Relaxed structures: amorphous Hf58La23Ta19 oxide

A learned potential made each cell by melting and quenching, and DFT then relaxed it at 0 K.

A cell of the glass, with its volume free (Hf19La8O65Ta6), relaxed in r2SCAN+rVV10:
98
Lattice="10.8749 0 0 0 10.8749 0 0 0 10.8749" pbc="T T T"
La 5.249 3.362 0.083
O 6.568 5.398 0.183
O 0.267 3.45 0.516
Hf 0.034 5.75 0.536
Ta 6.228 10.683 0.525
O 4.738 1.029 0.812
O 6.246 8.896 0.788
O 2.238 10.648 0.87
O 9.776 9.502 0.953
O 0.912 7.499 1.132
O 2.728 2.841 1.224
O 7.387 2.941 1.241
La 5.035 6.905 1.416
Hf 0.933 1.541 1.482
O 7.973 7.196 1.509
O 9.833 1.245 1.587
Hf 8.008 4.884 1.589
O 7.337 0.295 1.967
O 1.26 5.045 2.208
O 9.771 5.768 2.289
O 4.78 4.452 2.545
Hf 9.679 10.255 2.791
Hf 2.851 4.025 2.916
La 1.873 8.523 2.949
Hf 7.914 1.938 2.989
O 0.83 0.056 3.135
O 9.051 3.569 3.115
O 1.055 2.656 3.276
O 7.109 5.531 3.288
O 3.169 6.431 3.302
O 5.063 8.496 3.356
O 7.986 9.183 3.378
Hf 8.742 7.223 3.457
Hf 10.767 4.473 3.615
O 10.42 8.486 3.575
O 6.241 2.434 3.948
O 9.091 0.798 4.223
O 3.488 2.499 4.252
Hf 5.905 4.388 4.355
Ta 6.397 9.044 4.468
O 6.081 0.049 4.671
Hf 1.634 1.257 4.729
O 1.866 4.746 4.808
O 9.787 5.936 4.769
O 3.216 0.069 4.903
O 7.39 7.421 5.043
Ta 4.801 1.323 5.296
Hf 3.05 6.34 5.301
O 4.973 5.903 5.365
O 2.159 8.087 5.355
O 10.712 3.509 5.57
O 7.14 4.863 5.95
O 8.364 2.838 6.042
O 0.432 0.361 6.181
Hf 9.148 0.879 6.306
O 5.363 3.008 6.25
Hf 9.165 4.761 6.344
O 5.715 8.721 6.289
O 2.06 2.281 6.514
O 8.585 9.857 6.464
Ta 1.302 4.182 6.767
Hf 6.266 6.637 6.827
O 4.712 0.472 6.95
La 3.338 9.334 7.003
La 10.201 8.074 7.138
O 2.763 5.297 7.165
O 0.048 5.538 7.182
O 7.335 1.213 7.33
O 8.399 6.533 7.395
Ta 6.922 3.158 7.457
O 4.381 7.24 7.715
Hf 1.063 1.276 8.049
La 6.729 10.051 8.022
O 9.974 1.314 8.18
O 8.614 4.06 8.242
O 6.231 5.096 8.25
O 1.671 7.912 8.356
O 0.97 3.3 8.474
O 2.292 10.619 8.735
O 9.746 9.17 9.036
Hf 3.063 6.542 9.129
O 6.727 2.636 9.312
O 7.141 7.716 9.268
Hf 7.893 5.748 9.365
O 3.464 2.222 9.518
O 4.851 10.37 9.722
O 1.31 5.529 9.894
O 1.138 1.415 10.234
La 9.113 2.295 10.217
O 3.664 4.849 10.209
O 9.611 6.944 10.235
O 7.66 10.672 10.181
Ta 3.332 0.517 10.311
Hf 1.973 3.606 10.251
La 0.822 9.01 10.286
O 9.07 4.649 10.741
O 3.528 7.64 10.695
Hf 8.395 8.497 10.731

A cell of the glass, with its volume free (Hf19La7O66Ta7), relaxed in r2SCAN+rVV10:
99
Lattice="11.0061 0 0 0 11.0061 0 0 0 11.0061" pbc="T T T"
O 4.967 5.33 0.073
Hf 0.06 5.773 0.071
Ta 8.671 3.678 0.355
La 8.007 7.625 0.602
La 3.029 0.165 0.735
O 10.483 7.551 0.672
O 6.663 3.466 0.994
O 5.839 9.192 1.009
O 6.373 1.008 1.388
O 1.369 4.957 1.361
O 0.751 10.917 1.365
O 9.557 5.217 1.618
O 8.521 9.815 1.667
O 8.945 2.54 1.902
O 3.577 4.272 1.934
O 6.255 6.804 1.956
O 3.369 7.507 1.952
O 2.468 1.919 2.121
Hf 5.533 4.934 2.098
Ta 6.8 10.256 2.234
La 0.166 1.887 2.392
La 10.947 9.153 2.541
Hf 7.116 2.409 2.872
Hf 2.467 5.898 2.857
O 7.41 4.612 3.132
O 4.604 10.01 3.105
O 5.309 3.09 3.264
Hf 5.047 7.836 3.257
Ta 9.111 5.371 3.524
Hf 3.348 2.817 3.598
O 4.399 5.89 3.556
O 9.107 7.254 3.614
O 6.906 8.884 3.631
O 7.155 0.541 3.769
O 1.129 7.144 3.759
O 10.25 0.33 3.998
O 1.917 10.348 3.995
O 10.594 4.342 4.062
O 2.381 4.421 4.429
O 1.248 2.095 4.582
O 8.306 2.684 4.601
O 3.907 1.276 4.764
Ta 3.752 10.427 4.789
O 5.937 7.108 4.994
O 3.462 8.267 4.987
Hf 8.622 0.714 5.164
Hf 7.745 7.862 5.321
Hf 0.897 0.256 5.526
O 8.459 5.58 5.502
Hf 1.585 7.633 5.648
Hf 0.754 3.758 5.669
O 0.22 9.169 5.746
O 8.381 9.786 5.787
O 5.759 3.82 5.906
O 5.153 9.882 5.947
Hf 7.616 3.649 6.285
O 0.522 5.897 6.318
O 10.113 0.399 6.58
O 3.207 6.286 6.572
Hf 4.859 7.714 6.643
O 2.524 10.513 6.552
O 10.013 3.66 6.818
O 7.836 1.679 6.958
Hf 4.24 4.478 7.012
O 1.004 1.8 7.144
O 9.353 7.672 7.075
O 6.785 8.224 7.095
O 2.082 4.062 7.218
Hf 9.687 5.697 7.335
Ta 9.859 9.524 7.335
O 4.055 2.461 7.555
O 5.541 5.957 7.576
O 1.657 7.847 7.789
La 6.392 10.416 7.853
O 7.981 4.808 7.999
Ta 2.416 2.214 8.344
Hf 1.845 5.899 8.278
O 4.229 8.798 8.297
La 9.712 1.765 8.512
Hf 2.338 9.649 8.547
O 0.285 9.989 8.454
O 8.657 10.332 8.545
O 3.647 4.994 8.949
O 10.847 5.782 8.977
O 5.983 3.411 9.192
O 2.564 0.584 9.282
Hf 6.406 5.423 9.321
O 5.641 0.441 9.784
O 1.795 3.235 9.802
O 6.505 7.357 9.891
O 8.098 2.218 10.213
O 2.009 6.177 10.327
Ta 5.948 2.094 10.543
O 2.623 9.27 10.48
O 10.357 3.656 10.597
O 8.053 5.347 10.597
La 4.323 7.734 10.733
Hf 3.087 4.349 10.937
O 4.134 2.475 10.953

A cell of the glass, with its volume free (Hf20La8O67Ta6), relaxed in r2SCAN+rVV10:
101
Lattice="11.0629 0 0 0 11.0629 0 0 0 11.0629" pbc="T T T"
O 4.054 1.078 0.043
O 2.113 9.397 0.192
O 10.855 2.213 0.288
O 0.532 5.066 0.433
O 5.873 5.605 0.371
O 8.987 4.978 0.482
Ta 1.317 3.378 0.649
O 4.545 8.089 0.708
O 3.086 4.727 0.848
Hf 4.102 10.057 0.773
Hf 7.293 4.256 1.207
O 7.692 7.871 1.339
O 5.961 10.483 1.357
O 5.164 3.398 1.682
O 0.623 0.34 1.906
O 8.738 0.689 1.893
Hf 6.001 7.146 1.895
O 10.252 8.988 1.908
O 2.466 2.696 2.002
La 9.972 6.641 2.009
Hf 1.078 9.442 2.057
Ta 10.359 1.542 2.161
O 1.418 7.381 2.18
O 0.02 3.422 2.465
O 3.188 10.144 2.53
La 6.073 1.266 2.622
O 7.669 3.003 2.719
Ta 3.659 4.081 2.735
O 7.018 5.55 2.755
O 4.105 5.906 2.945
La 8.229 9.555 2.889
O 6.239 8.218 3.666
O 8.994 7.582 3.905
O 10.616 1.586 4.089
O 1.273 9.466 4.12
O 2.232 4.262 4.224
O 10.487 5.448 4.192
O 4.563 3.139 4.256
La 2.355 6.926 4.322
O 4.906 0.272 4.522
O 2.384 1.289 4.488
Hf 0.221 3.641 4.488
Hf 3.09 10.385 4.631
La 6.873 4.179 4.705
O 7.412 0.887 4.918
O 9.669 10.264 4.868
O 3.901 8.537 5.037
O 9.451 3.143 5.438
Hf 9.539 6.757 5.502
Hf 9.302 1.047 5.579
Ta 3.117 2.558 5.599
Hf 5.81 8.058 5.589
O 5.307 6.002 5.723
O 0.27 7.679 5.778
Hf 0.271 9.807 5.983
Hf 5.849 0.706 6.227
O 1.304 2.795 6.328
O 8.325 5.245 6.316
O 7.779 7.655 6.368
O 6.227 2.732 6.515
O 2.142 10.182 6.474
O 0.201 4.996 6.724
O 6.057 9.815 6.665
O 3.885 1.34 6.831
O 2.7 6.541 6.763
O 10.554 0.412 7.014
O 3.413 4.072 7.026
Hf 9.551 3.905 7.28
Ta 4.353 5.805 7.491
Hf 0.927 7.023 7.657
O 8.508 2.138 7.75
O 5.51 7.392 7.834
O 0.117 8.976 7.928
Hf 7.479 6.379 7.968
Hf 1.6 3.887 8.132
O 6.046 4.86 8.12
O 9.847 6.778 8.129
O 5.887 0.844 8.487
Hf 6.658 2.909 8.496
O 8.454 4.676 8.85
O 2.065 0.785 8.91
O 10.771 3.415 8.854
O 2.208 7.947 8.94
La 6.306 9.469 9.026
O 4.601 2.896 9.089
O 1.083 5.593 9.089
Ta 3.926 1.083 9.248
Hf 1.741 9.851 9.236
O 8.492 10.257 9.174
La 10.038 0.998 9.317
O 3.832 5.55 9.358
O 7.808 7.677 9.422
Hf 9.676 8.632 9.382
O 3.998 10.148 9.517
O 2.151 3.169 10
Hf 10.15 5.387 9.955
O 10.99 10.114 10.094
O 6.658 3.206 10.572
Hf 4.676 4.185 10.695
O 10.474 7.262 10.65
La 2.393 6.884 11.043

A cell of the glass, with its volume free (Hf19La8O65Ta6), relaxed in r2SCAN+rVV10:
98
Lattice="10.9375 0 0 0 10.9375 0 0 0 10.9375" pbc="T T T"
O 3.429 0.358 0.442
O 0.863 1.269 0.408
La 10.569 4.394 0.542
O 0.106 9.399 0.479
Ta 2.484 2.172 0.637
O 3.273 8.229 0.645
O 6.796 1.597 0.662
O 8.505 9.287 0.696
O 4.404 2.82 0.856
O 2.045 4.014 0.905
O 9.062 2.605 1.067
Hf 2.541 6.37 1.065
O 5.548 9.611 1.067
Hf 5.176 0.79 1.44
La 9.901 0.293 1.472
O 7.097 4.488 1.546
O 7.266 7.064 1.622
O 0.788 6.122 1.841
O 4.132 5.572 1.881
Hf 7.524 2.561 2.412
Hf 4.115 8.952 2.436
Hf 7.446 9.005 2.477
O 2.661 2.117 2.644
O 9.513 5.158 2.579
O 6.834 0.132 2.67
Hf 3.923 3.793 2.762
O 5.518 2.182 3.036
Hf 7.748 5.734 3.198
O 9.191 9.772 3.162
O 4.227 10.793 3.208
O 2.422 8.214 3.25
O 5.652 8.264 3.409
O 0.702 10.624 3.49
Hf 0.316 5.315 3.641
O 8.681 1.496 3.87
O 0.02 3.2 3.893
O 2.284 4.685 3.891
O 8.084 7.579 3.975
O 7.677 3.777 4.096
O 0.162 7.272 4.209
Ta 1.073 9.019 4.362
Hf 5.778 0.485 4.466
O 4.779 4.09 4.549
La 1.645 1.549 4.706
O 7.09 9.888 4.874
O 6.561 5.842 5.042
Hf 9.058 10.594 4.977
Hf 9.469 3.025 5.172
O 9.855 5.305 5.209
Hf 6.453 7.839 5.34
O 4.351 7.584 5.516
O 10.421 9.192 5.641
O 2.176 9.781 5.68
O 6.161 2.024 5.81
Ta 6.319 3.984 5.806
La 3.337 5.523 5.834
O 10.173 1.139 5.893
O 4.716 10.646 5.99
Hf 10.101 7.12 6.063
O 1.295 7.104 6.498
O 2.786 2.198 6.626
O 8.083 4.058 6.612
O 8.215 7.776 6.648
O 10.869 3.378 6.758
Hf 3.734 9.028 6.759
O 8.307 10.583 6.976
O 5.178 4.482 7.2
O 5.879 8.475 7.304
O 2.237 4.776 7.844
La 4.888 1.148 7.9
O 10.393 6.14 7.909
Hf 1.488 2.796 8.047
Hf 9.741 0.575 8.144
Hf 9.557 4.28 8.073
O 3.21 7.501 8.146
Ta 7.617 9.091 8.081
O 8.787 2.306 8.209
O 0.767 0.835 8.373
Ta 1.518 6.608 8.422
O 3.682 10.079 8.547
O 9.544 9.404 8.784
O 6.495 10.315 8.989
O 6.067 2.612 9.237
O 0.099 3.704 9.333
O 0.664 7.961 9.444
O 2.86 2.395 9.562
La 4.41 4.322 9.61
O 7.673 7.795 9.576
O 8.387 4.383 9.864
La 5.08 8.488 9.941
La 1.768 10.221 9.985
O 9.138 0.709 10.074
Hf 7.902 2.33 10.094
O 2.363 5.922 10.098
O 5.65 6.148 10.163
Ta 9.729 8.404 10.466
Hf 7.461 5.973 10.918
O 9.535 6.575 10.908

A cell of the glass, with its volume free (Hf19La7O66Ta7), relaxed in r2SCAN+rVV10:
99
Lattice="10.8875 0 0 0 10.8875 0 0 0 10.8875" pbc="T T T"
Hf 3.828 6.658 0.14
O 1.829 9.644 0.327
Hf 8.279 10.53 0.293
Hf 3.117 3.081 0.422
O 4.444 4.694 0.449
Ta 0.589 0.212 0.477
O 7.007 1.27 0.524
O 7.053 3.863 0.558
O 7.673 8.668 0.718
O 9.563 6.155 0.84
O 6.55 6.505 0.846
O 9.705 1.13 0.916
O 4.676 1.579 0.938
O 1.007 3.448 0.898
La 0.562 7.602 1.007
O 4.286 8.356 1.068
O 2.194 1.139 1.214
Hf 3.62 10.422 1.214
La 9.226 3.851 1.384
Ta 6.106 4.804 1.847
O 2.438 6.493 1.755
Hf 6.064 8.089 2.126
O 5.499 10.158 2.237
O 0.091 10.428 2.358
O 7.982 10.681 2.394
Hf 6.31 1.285 2.455
O 3.165 3.591 2.464
O 4.952 6.21 2.711
O 10.493 2.465 2.851
Ta 9.492 0.816 2.969
O 7.732 5.185 2.977
Ta 1.356 3.189 3.062
O 5.706 3.303 3.051
O 2.879 9.801 3.056
O 8.038 2.144 3.247
O 10.789 7.697 3.302
O 4.535 1.002 3.532
O 7.582 7.998 3.499
Hf 3.069 5.906 3.632
O 1.248 4.903 3.772
Hf 9.183 6.986 4.103
O 5.199 8.357 4.118
O 2.133 1.961 4.203
Ta 4.396 10.07 4.248
Hf 4.075 2.644 4.611
La 0.957 9.401 4.568
O 9.984 0.282 4.707
O 2.622 7.402 4.824
O 3.997 4.605 4.981
O 6.153 10.544 5.087
O 10.858 3.007 5.218
La 7.195 4.224 5.172
O 9.665 5.489 5.339
Hf 6.915 8.539 5.462
O 6.027 2.266 5.597
O 9.123 8.338 5.573
O 3.228 9.888 5.732
O 7.054 6.528 5.98
Hf 10.402 1.382 6.398
O 3.461 2.065 6.434
Ta 10.711 4.388 6.476
Hf 6.737 0.811 6.829
Hf 3.248 7.882 6.755
O 8.841 3.53 6.924
O 1.452 5.276 6.872
O 5.368 8.226 6.862
O 0.579 10.686 6.863
O 7.309 9.732 7.073
O 1.189 7.961 7.235
O 8.758 0.865 7.284
O 6.155 4.408 7.502
O 4.043 6.204 7.484
O 0.582 2.663 7.626
La 3.627 3.978 7.647
La 2.703 0.367 7.94
Hf 6.138 6.393 7.855
La 9.467 9.276 7.881
O 5.185 0.29 7.984
O 3.483 9.143 8.3
O 10.455 4.896 8.47
Hf 0.834 6.544 8.55
O 6.722 2.109 8.699
Hf 7.914 3.698 8.695
Hf 5.617 9.204 8.718
O 7.437 7.956 8.752
O 7.533 5.536 9.28
O 10.119 7.429 9.394
O 4 2.207 9.523
O 5.11 7.321 9.536
Hf 0.42 3.221 9.563
O 2.229 4.102 9.636
O 7.067 10.508 9.59
O 0.965 1.263 9.784
Ta 5.599 1.159 10.002
O 9.341 3.14 10.011
O 2.09 6.879 10.032
O 4.62 10.386 10.29
O 10.083 9.966 10.372
Hf 8.195 7.011 10.466

A cell of the glass, with its volume free (Hf20La8O67Ta6), relaxed in r2SCAN+rVV10:
101
Lattice="11.0756 0 0 0 11.0756 0 0 0 11.0756" pbc="T T T"
Hf 8.118 5.252 0.344
O 9.691 3.795 0.414
O 2.288 4.349 0.426
O 4.743 6.692 0.368
Hf 0.533 5.279 0.517
La 9.59 8.687 0.476
O 5.335 9.29 0.457
Ta 4.648 0.131 0.78
Hf 7.674 1.476 0.843
O 6.953 3.49 0.831
O 1.21 1.622 0.897
O 3.927 1.951 0.992
O 8.875 10.879 1.119
O 9.684 6.102 1.222
Ta 6.135 7.661 1.192
O 6.987 5.918 1.857
O 0.238 9.357 1.909
O 6.281 0.353 1.963
O 7.768 8.656 2.007
Hf 2.452 3.207 2.101
O 0.355 3.945 2.24
O 3.59 10.6 2.22
O 4.369 4.233 2.259
O 0.566 6.451 2.488
O 2.819 7.919 2.491
La 10.911 0.605 2.607
Hf 6.266 4.182 2.731
O 8.582 1.478 2.804
Hf 7.726 10.409 2.992
O 5.63 7.725 3.066
Ta 1.128 8.194 3.07
Ta 10.179 5.124 3.169
O 8.593 4.065 3.3
O 1.962 1.702 3.474
O 6.364 2.519 3.761
O 2.374 4.432 3.806
La 3.925 6.257 3.858
Hf 3.04 0.175 3.981
O 9.491 10.268 3.968
O 9.222 6.607 4.056
O 1.56 9.88 4.136
O 6.165 5.444 4.279
O 4.954 0.286 4.489
Hf 7.229 7.22 4.498
Hf 8.404 2.389 4.595
O 7.085 9.301 4.577
O 10.919 4.764 4.865
O 0.813 7.556 4.946
O 10.187 1.766 5.26
O 7.554 0.677 5.383
Hf 5.527 1.903 5.497
Hf 1.913 4.243 5.697
O 3.677 2.607 5.787
Hf 8.814 10.056 5.881
Hf 10.185 6.511 6.029
O 3.444 7.956 6.02
O 8.711 8.029 6.003
O 7.097 3.106 6.105
O 3.538 5.353 6.148
O 5.975 7.308 6.096
Hf 1.694 9.053 6.141
O 2.903 10.729 6.085
La 5.264 9.648 6.18
O 10.846 9.627 6.369
O 1.398 2.614 6.746
O 8.547 5.595 6.715
O 0.864 5.56 6.916
O 5.058 0.843 7.24
Hf 10.745 1.656 7.2
Hf 2.978 1.358 7.319
Ta 4.394 6.676 7.368
O 7.24 9.797 7.365
O 9.492 0.125 7.643
Hf 7.335 4.278 7.696
O 9.207 2.944 7.788
O 1.199 0.317 7.969
O 10.347 7.399 7.985
O 5.857 5.638 8.084
O 1.55 8.541 8.16
La 7.672 7.646 8.269
O 4.823 8.263 8.392
La 7.207 0.823 8.517
Hf 10.787 9.664 8.48
O 3.041 6.281 8.712
Hf 0.965 6.505 8.68
O 6.206 3.018 8.788
O 3.072 2.044 9.189
O 0.182 2.176 9.288
O 8.362 4.802 9.435
O 9.073 9.177 9.387
O 0.062 4.878 9.615
Ta 9.807 3.308 9.666
Hf 1.588 0.842 10.215
O 8.659 1.802 10.177
O 0.4 10.288 10.266
La 4.599 3.496 10.383
La 3.339 8.245 10.379
O 3.29 10.712 10.511
O 6.087 0.942 10.641
O 1.064 7.05 10.702
O 7.507 7.162 10.78
